Relaxed surfaces of AlZn (R-3m)

Miller indices refer to the conventional cell with roughly a = 2.7 Å, c = 56.4 Å. A slab's termination, or an adsorbate's site, needn't be the most stable one. Unless it was free, the lattice is the bulk crystal's, which may come from another functional.

A (0001) slab (4 Al and 4 Zn atoms), relaxed in r2SCAN:
8
Lattice="2.7834 0 0 -1.3917 2.4105 0 0 0 29.8039" pbc="T T F"
Zn 0 0 6.888
Zn 1.392 0.804 9.132
Al 0 0 11.391
Al 0 1.607 13.737
Al 1.392 0.804 16.067
Al 0 0 18.412
Zn 0 1.607 20.671
Zn 0 0 22.916

A (0001) slab with Cl added as an adsorbate (16 Al, 1 Cl and 16 Zn atoms), relaxed in r2SCAN with the first 24 atoms held:
33
Lattice="5.5669 0 0 -2.7834 4.8211 0 0 0 29.8039" pbc="T T F"
Zn 0 0 5.638
Zn 2.783 0 5.638
Zn -1.392 2.411 5.638
Zn 1.392 2.411 5.638
Zn 1.392 0.804 7.882
Zn 4.175 0.804 7.882
Zn 0 3.214 7.882
Zn 2.783 3.214 7.882
Al 0 0 10.141
Al 2.783 0 10.141
Al -1.392 2.411 10.141
Al 1.392 2.411 10.141
Al 0 1.607 12.487
Al 2.783 1.607 12.487
Al -1.392 4.018 12.487
Al 1.392 4.018 12.487
Al 1.392 0.804 14.817
Al 4.175 0.804 14.817
Al 0 3.214 14.817
Al 2.783 3.214 14.817
Al 0 0 17.162
Al 2.783 0 17.162
Al -1.392 2.411 17.162
Al 1.392 2.411 17.162
Zn -0.012 1.6 19.38
Zn 2.796 1.6 19.38
Zn 1.392 4.032 19.38
Zn -1.392 4.018 19.569
Zn 1.392 2.411 21.494
Zn 2.881 0.056 21.713
Zn 5.469 0.056 21.713
Zn 4.175 2.298 21.713
Cl -1.392 4.018 23.556

A (0001) slab with Cl added as an adsorbate (16 Al, 1 Cl and 16 Zn atoms), relaxed in r2SCAN with the first 24 atoms held:
33
Lattice="5.5669 0 0 -2.7834 4.8211 0 0 0 29.8039" pbc="T T F"
Zn 0 0 5.638
Zn 2.783 0 5.638
Zn -1.392 2.411 5.638
Zn 1.392 2.411 5.638
Zn 1.392 0.804 7.882
Zn 4.175 0.804 7.882
Zn 0 3.214 7.882
Zn 2.783 3.214 7.882
Al 0 0 10.141
Al 2.783 0 10.141
Al -1.392 2.411 10.141
Al 1.392 2.411 10.141
Al 0 1.607 12.487
Al 2.783 1.607 12.487
Al -1.392 4.018 12.487
Al 1.392 4.018 12.487
Al 1.392 0.804 14.817
Al 4.175 0.804 14.817
Al 0 3.214 14.817
Al 2.783 3.214 14.817
Al 0 0 17.162
Al 2.783 0 17.162
Al -1.392 2.411 17.162
Al 1.392 2.411 17.162
Zn 0 1.588 19.446
Zn 2.783 1.607 19.358
Zn -1.408 4.027 19.446
Zn 1.408 4.027 19.446
Zn 2.783 0.004 21.611
Zn 1.395 2.409 21.611
Zn 4.172 2.409 21.611
Zn 0 0 21.784
Cl 0 0 23.99
